Relaxed structures from a DFT study of the gas-phase reaction Ru(chd)(CO)2 + Si(OH)3(Si(OH)3) → Ru(Si(OH)3)2(chd)(CO)2; second reactant: a molecular model of an oxygen vacancy, surface modeled: silica, chd: 1,3-cyclohexadiene

They can include metastable forms and fragments. Learned potentials proposed many of the starting structures.

A free molecule (8 C, 14 H, 8 O, 1 Ru and 2 Si atoms, singlet), relaxed in ωB97X-D3(BJ):
33
pbc="F F F"
Ru -0.203 0.123 -0.598
C -1.213 0.068 1.326
H -1.197 -0.837 1.935
C -2.191 0.253 0.287
H -2.898 -0.54 0.041
C -2.033 1.43 -0.482
H -2.643 1.516 -1.387
C -1.657 2.742 0.19
H -1.325 3.463 -0.572
H -2.573 3.17 0.633
C -0.575 2.537 1.265
H -0.924 2.913 2.243
H 0.332 3.111 1.024
C -0.207 1.07 1.414
H 0.626 0.857 2.09
C -0.558 -0.657 -2.295
O -0.799 -1.064 -3.335
C 0.669 1.642 -1.415
O 1.148 2.54 -1.928
O 3.059 0.988 -0.039
H 3.654 1.123 -0.783
Si 2.105 -0.369 -0.174
O 2.89 -1.244 -1.329
H 2.367 -2.009 -1.618
O 2.294 -1.063 1.344
H 3.192 -0.976 1.682
O -1.77 -2.803 -0.286
H -1.994 -3.504 0.335
Si -0.212 -2.244 -0.128
O 0.197 -2.793 1.373
H 1.032 -2.399 1.678
O 0.728 -3.041 -1.262
H 0.679 -4.002 -1.229

The reactants' complex (8 C, 14 H, 8 O, 1 Ru and 2 Si atoms, singlet), relaxed in ωB97X-D3(BJ):
33
pbc="F F F"
Ru 0.627 0.377 0.313
C 2.229 1.038 1.611
H 3.056 0.401 1.934
C 1.021 1.124 2.333
H 0.84 0.48 3.199
C -0.015 1.918 1.729
H -0.998 1.869 2.215
C 0.352 3.286 1.159
H -0.47 3.64 0.518
H 0.441 4.019 1.981
C 1.666 3.201 0.361
H 2.433 3.872 0.786
H 1.51 3.527 -0.679
C 2.19 1.769 0.348
H 3.05 1.615 -0.314
C 1.662 -0.851 -0.697
O 2.345 -1.515 -1.341
C -0.325 1.079 -1.134
O -0.806 1.64 -2.021
O -0.383 -2.002 -2.984
H 0.417 -2.475 -2.729
Si -1.696 -2.116 -2.011
O -2.648 -0.827 -2.34
H -2.216 -0.002 -2.591
O -2.614 -3.463 -2.26
H -3.094 -3.536 -3.092
Si -1.195 -2.459 0.229
O 0.163 -3.372 0.273
H 0.53 -3.628 1.126
O -0.883 -1.121 1.182
H -1.661 -0.648 1.498
O -2.493 -3.135 0.979
H -3.035 -3.704 0.419
